Relaxed point defects in Li3MgAl7BeTe8Sb4 (P1)

Each is one defect in a periodic cell, named by the atoms that it adds and removes. Nearby atoms may have rearranged, and its site needn't be the most stable one. Unless it was free, the lattice is the bulk crystal's, which may come from another functional.

One Te vacancy (Al14Be2Li6Mg2Sb8Te15, charge +1, atomic moments summing to 0.3 μB), relaxed in r2SCAN+rVV10:
47
Lattice="-8.5624 0.0053 7.1136 8.5644 -0.006 7.1159 2.1373 11.4494 -0.0003" pbc="T T T"
Sb 2.122 5.129 2.414
Te -0.043 8.828 2.52
Te 4.188 8.851 2.564
Te -0.042 1.24 2.766
Al -0.067 6.321 3.337
Al 4.333 6.335 3.29
Al 2.086 2.691 3.407
Al -2.132 2.76 3.441
Li -2.2 10.141 3.435
Li 2.027 10.055 3.698
Te -6.535 2.689 6.033
Te 6.532 2.792 6.041
Sb 4.396 6.231 5.964
Sb -0.15 6.346 6.002
Sb 8.422 6.338 6.015
Sb -4.151 6.353 6.045
Te 2.084 2.703 6.054
Te -2.129 2.855 6.059
Te 6.543 10.171 6.114
Te -2.212 10.169 6.157
Al -6.428 5.233 6.835
Be 6.442 5.115 6.871
Be -2.156 5.186 6.89
Al 2.093 5.256 6.898
Al 0.025 8.85 6.869
Mg -4.276 1.403 6.975
Li -0.097 1.394 6.967
Mg 4.352 1.44 7.002
Al -4.329 8.794 7.047
Al 8.686 8.762 7.023
Li 8.516 1.274 7.129
Al 4.856 8.476 7.144
Sb -2.122 5.144 9.36
Sb 6.412 5.099 9.354
Te 0.013 8.861 9.507
Sb 2.124 5.156 9.573
Te 4.22 8.828 9.575
Te -0.037 1.328 9.679
Te 4.268 1.337 9.792
Te -4.284 1.352 9.791
Al -0.058 6.406 10.445
Al 2.073 2.694 10.505
Al -2.116 2.777 10.523
Al 4.334 6.315 10.487
Li -2.143 10.111 10.454
Li 2.064 10.196 10.566
Te 2.168 10.159 13.277

One interstitial Sb atom (Al14Be2Li6Mg2Sb9Te16, charge -4, atomic moments summing to 0.4 μB), relaxed in r2SCAN+rVV10:
49
Lattice="-8.5624 0.0053 7.1136 8.5644 -0.006 7.1159 2.1373 11.4494 -0.0003" pbc="T T T"
Li 0.065 1.122 0.196
Sb 2.027 4.743 2.403
Te 0.104 8.774 2.437
Te 4.223 8.229 2.711
Te -0.699 1.306 2.858
Al 1.898 2.093 3.111
Al 0.027 6.263 3.337
Li 2.36 10.149 3.259
Al 4.245 5.788 3.441
Al -2.471 2.924 3.606
Te 1.984 2.609 5.861
Te -6.454 2.761 5.942
Te -1.945 10.162 5.878
Sb -0.116 6.254 6.021
Sb 4.389 6.126 6.1
Sb 8.398 6.308 6.058
Sb -4.155 6.559 6.149
Te 2.186 10.081 6.063
Te 6.363 10.098 6.09
Te 6.706 2.817 6.242
Te -2.349 2.896 6.224
Mg 4.338 1.452 6.679
Li -0.176 1.33 6.864
Al 2.097 5.082 6.923
Al -6.388 5.266 6.868
Al 4.237 8.663 6.916
Al 0.036 8.757 6.862
Al 8.544 8.768 6.937
Be 6.432 5.117 7.022
Be -2.205 5.233 6.962
Al -4.312 9.088 7.241
Mg -4.358 1.212 7.341
Sb -4.278 11.377 8.696
Sb -2.01 5.122 9.445
Sb 6.353 5.23 9.488
Te 4.283 8.924 9.538
Te -0.111 8.991 9.486
Te 0.15 1.36 9.633
Te 4.14 1.522 9.575
Sb 2.103 5.33 9.598
Te -3.742 1.514 10.089
Li 6.544 10.255 10.296
Li -2.41 10.225 10.37
Li 2.078 10.197 10.402
Al 2.091 2.85 10.464
Al -0.094 6.553 10.499
Al 4.312 6.499 10.581
Al -1.707 2.855 10.711
Te 1.964 10.09 13.063

Te in place of one Li atom (Al14Be2Li5Mg2Sb8Te17, charge +1), relaxed in r2SCAN+rVV10:
48
Lattice="-8.5624 0.0053 7.1136 8.5644 -0.006 7.1159 2.1373 11.4494 -0.0003" pbc="T T T"
Te 3.933 8.687 2.339
Sb 2.104 5.091 2.404
Te -0.04 1.364 2.61
Te 0.042 8.82 2.565
Al -0.056 6.308 3.334
Al 2.116 2.673 3.382
Al -2.117 2.797 3.432
Al 4.279 6.247 3.36
Li -2.167 10.126 3.397
Li 2.087 10.296 3.52
Te -6.482 2.699 6.04
Te 2.045 2.718 6.026
Te 6.534 2.884 6.029
Sb -4.134 6.3 5.991
Sb -0.14 6.297 5.997
Sb 4.42 6.346 6.023
Sb 8.435 6.349 6.027
Te -2.074 2.849 6.053
Te -2.132 10.207 6.183
Te 2.176 10.186 6.188
Te 6.436 10.235 6.529
Al -6.421 5.243 6.844
Al -4.306 8.782 6.802
Al 0.032 8.778 6.804
Be -2.14 5.167 6.882
Al 2.148 5.245 6.856
Be 6.426 5.184 6.872
Li -0.062 1.35 7.018
Li 8.513 1.353 7.023
Mg 4.346 1.588 6.991
Mg -4.223 1.479 7.067
Al 4.226 8.759 7.072
Al 8.634 8.756 7.075
Sb 6.416 5.132 9.345
Sb -2.138 5.191 9.355
Sb 2.165 5.076 9.534
Te 0.306 8.717 9.47
Te -0.048 1.393 9.718
Te 4.181 8.816 9.677
Te 4.31 1.342 9.787
Te -4.249 1.378 9.841
Al 2.115 2.657 10.52
Al -2.14 2.836 10.522
Al -0.003 6.262 10.479
Al 4.326 6.303 10.451
Li 2.153 10.332 10.638
Te -2.167 9.219 10.748
Te 2.117 10.19 13.304

Te in place of one Be atom (Al14BeLi6Mg2Sb8Te17, charge +4), loosely relaxed in r2SCAN+rVV10:
48
Lattice="-8.5624 0.0053 7.1136 8.5644 -0.006 7.1159 2.1373 11.4494 -0.0003" pbc="T T T"
Sb 2.141 5.1 2.447
Te 4.24 8.88 2.483
Te -0.031 1.326 2.622
Te -0.016 8.911 2.551
Sb -2.149 5.178 2.697
Al 4.312 6.4 3.214
Al 2.09 2.656 3.412
Al 0.093 6.465 3.363
Li 2.145 10.186 3.446
Al -2.12 2.614 3.502
Li -2.15 10.179 3.474
Te 6.559 2.584 5.927
Sb 4.042 6.504 5.923
Te -6.488 2.629 6.038
Te 2.077 2.625 6.04
Sb -4.108 6.346 6.026
Sb -0.177 6.327 6.032
Te -2.067 2.81 6.101
Te -2.121 10.137 6.147
Te 2.137 10.096 6.133
Te 6.443 10.09 6.115
Al -6.272 5.082 6.915
Be -2.153 5.106 6.869
Al 2 5.086 6.922
Te 6.408 5.205 6.924
Li -0.056 1.244 6.991
Mg -4.22 1.344 6.975
Mg 4.283 1.308 6.999
Al -4.278 8.817 7.003
Al 0.013 8.788 7.009
Li 8.635 1.187 7.08
Al 4.263 8.924 7.101
Al 8.606 8.9 7.095
Sb -2.156 5.142 9.381
Sb 2.123 5.095 9.566
Te 0.001 8.866 9.602
Te -0.027 1.302 9.719
Te 4.278 8.909 9.672
Te -4.308 1.312 9.776
Te 4.28 1.336 9.773
Al -0.052 6.39 10.332
Al -2.14 2.722 10.364
Al 2.085 2.648 10.527
Al 4.172 6.459 10.477
Li -2.155 10.113 10.496
Li 2.099 10.167 10.535
Sb 0.237 6.483 13.042
Te 2.151 10.103 13.218

Te in place of one Be atom (Al14BeLi6Mg2Sb8Te17, charge +3, atomic moments summing to 0.6 μB), loosely relaxed in r2SCAN+rVV10:
48
Lattice="-8.5624 0.0053 7.1136 8.5644 -0.006 7.1159 2.1373 11.4494 -0.0003" pbc="T T T"
Sb 2.128 5.123 2.455
Te 4.252 8.852 2.497
Te -0.03 1.345 2.644
Sb -2.148 5.243 2.64
Te -0.007 8.932 2.554
Al 4.328 6.37 3.245
Al 2.105 2.673 3.402
Al 0.081 6.484 3.397
Al -2.118 2.691 3.463
Li -2.153 10.195 3.462
Li 2.161 10.191 3.455
Te 6.58 2.221 5.879
Sb 4.088 6.525 5.949
Te -6.505 2.67 6.023
Te 2.106 2.661 6.03
Te -2.072 2.836 6.07
Sb -4.112 6.339 6.052
Sb -0.167 6.333 6.057
Te -2.132 10.13 6.145
Te 2.115 10.13 6.144
Te 6.408 10.07 6.125
Li -0.046 1.287 6.918
Mg -4.232 1.363 6.918
Al -6.309 5.132 6.915
Be -2.149 5.122 6.907
Al 2.032 5.127 6.926
Te 6.41 5.173 6.907
Mg 4.264 1.271 6.998
Al -4.283 8.798 7.015
Al 0.012 8.795 7.019
Li 8.701 1.159 7.113
Al 4.227 8.922 7.108
Al 8.603 8.92 7.094
Sb -2.155 5.067 9.423
Te 0.02 1.298 9.617
Sb 2.13 5.119 9.577
Te -0.011 8.854 9.617
Te -4.332 1.302 9.71
Te 4.26 8.925 9.682
Te 4.288 1.363 9.777
Al -2.121 2.619 10.402
Al -0.073 6.369 10.356
Al 2.077 2.662 10.508
Al 4.182 6.474 10.514
Li -2.161 10.127 10.506
Li 2.084 10.197 10.546
Sb 0.18 6.517 13.063
Te 2.17 10.106 13.236

Sb in place of one Li atom (Al14Be2Li5Mg2Sb9Te16, charge -5, atomic moments summing to 0.4 μB), relaxed in r2SCAN+rVV10:
48
Lattice="-8.5624 0.0053 7.1136 8.5644 -0.006 7.1159 2.1373 11.4494 -0.0003" pbc="T T T"
Te 0.253 1.259 2.382
Sb 2.176 5.155 2.447
Te -0.001 8.766 2.419
Te 3.909 8.863 2.754
Al 2.177 2.672 3.245
Al -0.105 6.311 3.323
Al 4.322 6.415 3.454
Al -1.928 2.373 3.72
Li -2.037 10.21 3.798
Sb -2.135 0.081 5.104
Te -6.378 2.566 5.894
Te 2.012 2.726 5.902
Te 6.468 2.656 5.975
Sb -0.061 6.685 5.995
Te 6.544 9.955 5.973
Sb 4.498 6.161 6.116
Sb -4.238 6.337 6.11
Te -1.977 3.371 6.262
Te 2.776 10.112 6.357
Te -2.716 10.039 6.474
Mg -3.945 1.327 6.737
Al 0.195 9.333 6.663
Mg 4.181 1.23 6.756
Li -0.242 1.269 6.783
Al 2.08 5.306 6.817
Al -6.386 5.059 6.867
Be 6.444 4.927 6.977
Be -2.058 5.617 6.985
Al 8.556 8.6 6.985
Al 4.578 8.588 7.173
Al -4.688 8.682 7.251
Sb -2.112 5.316 9.445
Te 0.057 8.909 9.42
Te 4.092 1.259 9.489
Sb 6.458 4.807 9.489
Sb 2.121 5.186 9.528
Te -4.161 1.391 9.643
Te -0.066 1.353 9.607
Te 4.515 8.678 9.781
Li -2.241 10.046 10.227
Al 2.088 2.671 10.341
Al -2.078 2.849 10.445
Li 2.248 10.08 10.402
Al 4.417 6.178 10.543
Al 0.003 6.497 10.505
Sb -0.117 6.134 13.166
Te 1.961 10.023 13.172
Li 0.044 1.196 13.949

Mg in place of one Sb atom (Al14Be2Li6Mg3Sb7Te16, charge -4, atomic moments summing to 0.3 μB), relaxed in r2SCAN+rVV10:
48
Lattice="-8.5624 0.0053 7.1136 8.5644 -0.006 7.1159 2.1373 11.4494 -0.0003" pbc="T T T"
Mg 2.144 7.287 1.837
Te -0.039 1.319 2.645
Al 2.135 4.604 2.579
Te -0.137 8.796 2.559
Te 4.37 8.871 2.569
Al -2.059 2.652 3.385
Al 0.154 5.985 3.39
Al 4.104 5.995 3.4
Li 2.072 10.231 3.389
Li -2.229 10.175 3.473
Te -6.474 2.561 6.025
Te 2.076 2.665 5.971
Te -2.094 2.788 6.041
Te 6.505 2.763 6.041
Sb -4.179 6.241 6.063
Sb -0.114 6.252 6.081
Sb 4.414 6.257 6.082
Te -2.144 10.094 6.19
Te 2.144 10.074 6.182
Te 6.445 10.125 6.2
Mg 4.248 1.44 6.95
Be -2.146 5.119 6.933
Al 2.153 5.072 6.929
Be 6.432 5.102 6.929
Li 0.02 1.332 6.973
Al 0.013 8.707 7.01
Al 4.287 8.719 6.999
Al 8.66 8.669 7.046
Mg -4.2 1.35 7.073
Li 8.489 1.268 7.111
Al -4.403 8.68 7.06
Al -6.413 5.135 7.16
Sb -2.169 5.087 9.423
Sb 6.432 5.063 9.418
Sb 2.136 5.106 9.628
Te -0.002 8.773 9.637
Te 4.25 8.778 9.63
Te -0.015 1.287 9.718
Te 4.265 1.304 9.768
Te -4.273 1.365 9.797
Al 2.097 2.618 10.538
Al -2.16 2.668 10.496
Al -0.085 6.277 10.52
Al 4.361 6.27 10.519
Li -2.043 10.269 10.549
Li 2.121 10.132 10.563
Sb -0.091 6.23 13.183
Te 2.13 10.134 13.267

Be in place of one Al atom (Al13Be3Li6Mg2Sb8Te16, charge -1), relaxed in r2SCAN+rVV10:
48
Lattice="-8.5624 0.0053 7.1136 8.5644 -0.006 7.1159 2.1373 11.4494 -0.0003" pbc="T T T"
Sb 2.135 4.98 2.503
Te 0.016 8.818 2.507
Te 4.249 8.816 2.517
Te 0.103 1.418 2.667
Al -0.007 6.31 3.338
Al 4.277 6.307 3.342
Al -2.042 2.748 3.418
Be 2.099 2.697 3.427
Li -2.139 10.135 3.417
Li 2.129 10.231 3.423
Te 2.076 2.699 5.911
Te -6.491 2.683 6.034
Sb -4.153 6.314 6.045
Sb -0.132 6.306 6.024
Sb 4.419 6.312 6.024
Sb 8.439 6.298 6.047
Te -2.088 2.813 6.059
Te 6.496 2.809 6.058
Te -2.134 10.149 6.174
Te 2.141 10.126 6.172
Te 6.43 10.14 6.163
Al 2.148 5.182 6.841
Mg 4.284 1.426 6.941
Be -2.141 5.146 6.898
Be 6.416 5.143 6.9
Al -6.417 5.217 6.943
Li -0.007 1.334 6.989
Mg -4.239 1.402 7.041
Al -4.304 8.766 7.021
Al 0.029 8.751 7.007
Al 4.26 8.758 7.003
Al 8.59 8.753 7.011
Li 8.514 1.296 7.077
Sb -2.154 5.125 9.39
Sb 6.423 5.12 9.393
Sb 2.135 5.136 9.543
Te -0.015 8.827 9.624
Te 4.264 8.823 9.622
Te -0.044 1.339 9.732
Te -4.395 1.425 9.824
Te 4.305 1.352 9.764
Al -2.178 2.749 10.536
Al 2.099 2.688 10.511
Al -0.06 6.333 10.479
Al 4.329 6.327 10.482
Li -2.166 10.195 10.509
Li 2.126 10.156 10.564
Te 2.145 10.13 13.29
